Relaxed structures from a DFT study of a free-standing (110) film of 5 cation layers cut from polar orthorhombic (Pmn21) HfO2; indexed on a 3.4 × 5.1 × 3.8 Å cell, with 2 × (O replaced by 2 F) on each face per 47 Å² cell

They can include metastable forms, forms that only their symmetry keeps from distorting, and reference structures, such as a clean host or a free molecule. Many lattices were held, and may come from another functional. Learned potentials proposed many of the starting structures, and made any amorphous part.

A film (8 F, 20 Hf and 36 O atoms), relaxed in r2SCAN+rVV10:
64
Lattice="7.2299 0 0 3.2622 6.4521 0 0 0 29.1" pbc="T T F"
F 1.586 1.591 6.98
F 6.832 4.817 6.98
F 3.851 0.801 7.966
F 9.097 4.028 7.966
O 5.232 3.174 8.416
O 3.249 6.4 8.416
Hf 1.805 1.051 8.792
Hf 7.051 4.277 8.792
Hf 5.624 1.142 8.914
Hf 3.64 4.368 8.914
O 7.454 2.304 9.396
O 5.47 5.53 9.396
O 3.018 2.488 9.744
O 8.264 5.714 9.744
O 5.371 1.635 10.826
O 3.387 4.861 10.826
O 1.583 0.907 11.173
O 6.829 4.133 11.173
Hf 3.432 2.039 11.716
Hf 7.197 2.102 11.695
Hf 5.214 5.328 11.695
Hf 8.678 5.265 11.716
O 3.773 0.042 12.264
O 1.789 3.268 12.264
O 6.646 0.225 12.601
O 4.662 3.451 12.601
O 6.956 2.635 13.656
O 4.972 5.861 13.656
O 3.177 1.892 13.993
O 8.423 5.118 13.993
Hf 8.773 3.079 14.531
Hf 6.789 6.305 14.531
Hf 5.05 3.013 14.569
Hf 10.296 6.239 14.569
O 5.372 1.019 15.108
O 3.388 4.245 15.108
O 1.02 1.208 15.445
O 6.266 4.434 15.445
O 3.311 0.398 16.499
O 8.557 3.624 16.499
O 4.771 2.879 16.836
O 10.017 6.105 16.836
Hf 1.387 0.752 17.406
Hf 5.126 0.859 17.384
Hf 6.633 3.978 17.406
Hf 3.142 4.085 17.384
O 6.97 1.998 17.927
O 4.986 5.224 17.927
O 2.628 2.172 18.274
O 7.874 5.398 18.274
O 4.912 1.431 19.356
O 2.928 4.657 19.356
O 1.09 0.615 19.704
O 6.336 3.841 19.704
Hf 2.954 1.724 20.186
Hf 8.2 4.95 20.186
Hf 6.741 1.865 20.308
Hf 4.758 5.091 20.308
O 8.547 2.99 20.683
O 6.563 6.216 20.683
F 4.057 3.153 21.133
F 9.303 6.379 21.133
F 6.358 2.305 22.12
F 4.374 5.531 22.12
